Relaxed surfaces of HfTe3 (P21/m)

Miller indices refer to the conventional cell with roughly a = 5.9 Å, b = 4.0 Å, c = 10.4 Å, beta = 97.8°. A slab's termination, or an adsorbate's site, needn't be the most stable one. Unless it was free, the lattice is the bulk crystal's, which may come from another functional.

A (001) slab (2 Hf and 6 Te atoms), relaxed in r2SCAN+D4:
8
Lattice="3.9317 0 0 0 5.9006 0 0 0 21.7491" pbc="T T F"
Te 2.949 0.775 7.536
Te 2.949 3.565 7.504
Hf 0.983 2.18 9.208
Te 0.983 5.126 10.358
Te 2.949 2.18 11.392
Hf 2.949 5.126 12.541
Te 0.983 0.631 14.213
Te 0.983 3.741 14.245

A (001) slab with O added as an adsorbate (4 Hf, 1 O and 12 Te atoms), relaxed in r2SCAN+D4 with the first 8 atoms held:
17
Lattice="3.9317 5.9006 0 -3.9317 5.9006 0 0 0 21.7491" pbc="T T F"
Te -0.983 3.565 6.254
Te -0.983 6.675 6.286
Te 2.949 6.675 6.286
Te -0.983 9.466 6.254
Hf 0.983 2.18 7.958
Hf 0.983 8.08 7.958
Te -2.949 5.126 9.108
Te 0.983 5.126 9.108
Te -0.991 8.098 10.106
Te -0.976 2.102 10.174
Hf 2.949 5.074 11.249
Hf -0.957 5.116 11.304
O -0.675 6.327 12.739
Te 1.01 9.617 12.938
Te 1.099 3.629 12.951
Te 1.317 6.38 13.412
Te -3.553 6.333 13.612

A (001) slab with O added as an adsorbate (4 Hf, 1 O and 12 Te atoms), relaxed in r2SCAN+D4 with the first 8 atoms held:
17
Lattice="3.9317 5.9006 0 -3.9317 5.9006 0 0 0 21.7491" pbc="T T F"
Te -0.983 3.565 6.254
Te -0.983 6.675 6.286
Te 2.949 6.675 6.286
Te -0.983 9.466 6.254
Hf 0.983 2.18 7.958
Hf 0.983 8.08 7.958
Te -2.949 5.126 9.108
Te 0.983 5.126 9.108
Te -0.983 8.102 10.107
Te -0.983 2.089 10.166
Hf 2.949 5.071 11.218
Hf -0.983 5.131 11.371
O -0.983 6.325 12.776
Te 1.046 3.702 12.969
Te 0.92 9.603 12.969
Te -3.478 6.438 13.506
Te 1.512 6.438 13.506

A (001) slab (4 Hf and 12 Te atoms), relaxed in r2SCAN+D4 with the first 8 atoms held:
16
Lattice="3.9317 5.9006 0 -3.9317 5.9006 0 0 0 21.7491" pbc="T T F"
Te -0.983 3.565 6.254
Te -0.983 6.675 6.286
Te 2.949 6.675 6.286
Te -0.983 9.466 6.254
Hf 0.983 2.18 7.958
Hf 0.983 8.08 7.958
Te -2.949 5.126 9.108
Te 0.983 5.126 9.108
Te -0.983 2.18 10.137
Te -0.983 8.081 10.138
Hf -0.982 5.126 11.317
Hf 2.949 5.126 11.317
Te 0.984 3.707 12.986
Te -2.948 6.555 12.969
Te 0.983 6.556 12.971
Te 0.984 9.609 12.986

A (001) slab with H2O added as an adsorbate (2 H, 4 Hf, 1 O and 12 Te atoms), relaxed in r2SCAN+D4 with the first 8 atoms held:
19
Lattice="3.9317 5.9006 0 -3.9317 5.9006 0 0 0 21.7491" pbc="T T F"
Te -0.983 3.565 6.254
Te -0.983 6.675 6.286
Te 2.949 6.675 6.286
Te -0.983 9.466 6.254
Hf 0.983 2.18 7.958
Hf 0.983 8.08 7.958
Te -2.949 5.126 9.108
Te 0.983 5.126 9.108
Te -0.983 2.18 10.136
Te -0.982 8.081 10.137
Hf -0.984 5.129 11.318
Hf 2.949 5.123 11.318
Te 0.98 3.705 12.983
Te -2.95 6.561 12.967
Te 0.986 6.554 12.973
Te 0.985 9.601 12.984
H -0.481 7.325 15.72
O -1.104 8.058 15.735
H -0.544 8.841 15.713
